Relaxed structures: Sr0.5Ca0.5ZrO3/SrZrO3 on PrScO3(001)

Each layer is strained to the substrate's lattice, and an alloy is one ordered cell. In a superlattice, the layers' middles were held while the interfaces relaxed.

Bulk Sr0.5Ca0.5ZrO3, strained in its (001) plane, started from a⁻a⁻c⁻ tilts (Sr0.5Ca0.5ZrO3), relaxed in r2SCAN:
{"group": "P2/c", "cell": {"a": 5.708, "b": 5.708, "c": 8.241, "beta": 90.06}, "sites": [["Ca", "2f", 0.5, 0.011, 0.75], ["O", "2e", 0, 0.0589, 0.75], ["O", "2f", 0.5, 0.4222, 0.75], ["O", "4g", 0.1953, 0.3053, 0.0263], ["O", "4g", 0.309, 0.1918, 0.4631], ["Sr", "2e", 0, 0.495, 0.75], ["Zr", "2a", 0, 0, 0], ["Zr", "2b", 0.5, 0.5, 0]]}

Bulk SrZrO3, strained in its (001) plane, started from a⁻a⁻c⁻ tilts (SrZrO3), relaxed in r2SCAN:
{"group": "C2/c", "cell": {"a": 10.132, "b": 5.708, "c": 5.708, "beta": 124.1}, "sites": [["O", "4e", 0, 0.2827, 0.75], ["O", "8f", 0.2361, 0.059, 0.6772], ["Sr", "4e", 0, 0.2565, 0.25], ["Zr", "4c", 0.25, 0.25, 0]]}

A superlattice of the two layers (6 Ca, 72 O, 18 Sr and 24 Zr atoms), relaxed in r2SCAN:
120
Lattice="5.708 0 0 0 5.708 0 0 0 49.5241" pbc="T T T"
Zr 2.854 2.849 0.004
Zr 0.011 5.702 0
O 4.033 1.171 0.281
O 4.58 3.989 0.405
O 0.426 0.256 2.046
Ca 5.692 2.631 2.034
O 2.318 2.92 2.043
Sr 2.89 5.513 2.032
O 4.574 3.986 3.634
O 4.001 1.146 3.798
Zr 2.858 2.857 4.085
Zr 0 5.703 4.086
O 1.708 4.557 4.376
O 1.142 1.712 4.522
Sr 2.819 0.207 6.128
O 3.396 2.809 6.127
Ca 0.027 3.062 6.124
O 5.277 5.43 6.127
O 1.139 1.716 7.724
O 1.708 4.561 7.891
Zr 0 0 8.17
Zr 2.854 2.854 8.17
O 4 1.147 8.449
O 4.569 3.992 8.616
O 0.427 0.277 10.212
Ca 5.684 2.645 10.212
O 2.315 2.896 10.212
Sr 2.889 5.503 10.212
O 4.569 3.992 11.809
O 4 1.147 11.975
Zr 0 0 12.255
Zr 2.854 2.854 12.255
O 1.708 4.561 12.534
O 1.139 1.716 12.701
Sr 2.819 0.205 14.297
O 3.393 2.812 14.297
Ca 0.024 3.063 14.297
O 5.281 5.431 14.297
O 1.139 1.716 15.896
O 1.707 4.561 16.063
Zr 0 0.001 16.344
Zr 2.853 2.854 16.344
O 3.999 1.148 16.623
O 4.568 3.993 16.793
O 0.428 0.279 18.39
Ca 5.681 2.648 18.395
O 2.315 2.898 18.391
Sr 2.89 5.503 18.391
O 4.569 3.996 20.001
O 4 1.151 20.151
Zr 0.001 0.004 20.436
Zr 2.848 2.852 20.437
O 1.713 4.568 20.717
O 1.133 1.726 20.888
Sr 2.82 0.195 22.494
O 3.384 2.795 22.483
Ca 0.011 3.073 22.492
O 5.292 5.452 22.481
O 1.127 1.727 24.126
O 1.686 4.549 24.261
Zr 5.699 0.005 24.532
Zr 2.853 2.86 24.528
O 3.997 1.153 24.83
O 4.529 4.032 24.886
O 0.391 0.124 26.614
Sr 5.676 2.689 26.621
O 2.463 2.918 26.615
Sr 2.888 5.525 26.626
O 4.02 1.164 28.415
O 4.537 4.024 28.398
Zr 0.003 0.002 28.701
Zr 2.851 2.848 28.701
O 1.164 1.69 29.012
O 1.689 4.543 28.987
Sr 2.828 0.165 30.785
O 3.231 2.765 30.787
Sr 0.024 3.021 30.791
O 5.332 5.611 30.787
O 1.163 1.691 32.58
O 1.691 4.545 32.58
Zr 0 0 32.874
Zr 2.854 2.854 32.874
O 4.017 1.163 33.167
O 4.545 4.017 33.167
O 0.379 0.093 34.955
Sr 5.683 2.686 34.955
O 2.475 2.947 34.955
Sr 2.879 5.54 34.955
O 4.017 1.163 36.743
O 4.545 4.017 36.743
Zr 0 0 37.036
Zr 2.854 2.854 37.036
O 1.163 1.691 37.33
O 1.691 4.545 37.33
Sr 2.829 0.168 39.118
O 3.233 2.761 39.118
Sr 0.025 3.022 39.118
O 5.329 5.615 39.118
O 1.163 1.691 40.905
O 1.691 4.545 40.909
Zr 0 0 41.2
Zr 2.855 2.854 41.2
O 4.017 1.162 41.493
O 4.546 4.016 41.493
O 0.378 0.098 43.282
Sr 5.686 2.686 43.278
O 2.475 2.943 43.282
Sr 2.879 5.542 43.283
O 4.02 1.166 45.077
O 4.545 4.019 45.051
Zr 2.858 2.86 45.364
Zr 5.706 5.706 45.364
O 1.172 1.684 45.666
O 1.689 4.545 45.65
Sr 2.821 0.185 47.432
O 3.249 2.79 47.445
Sr 0.033 3.018 47.439
O 5.314 5.587 47.446
O 1.185 1.675 49.167
O 1.712 4.556 49.221
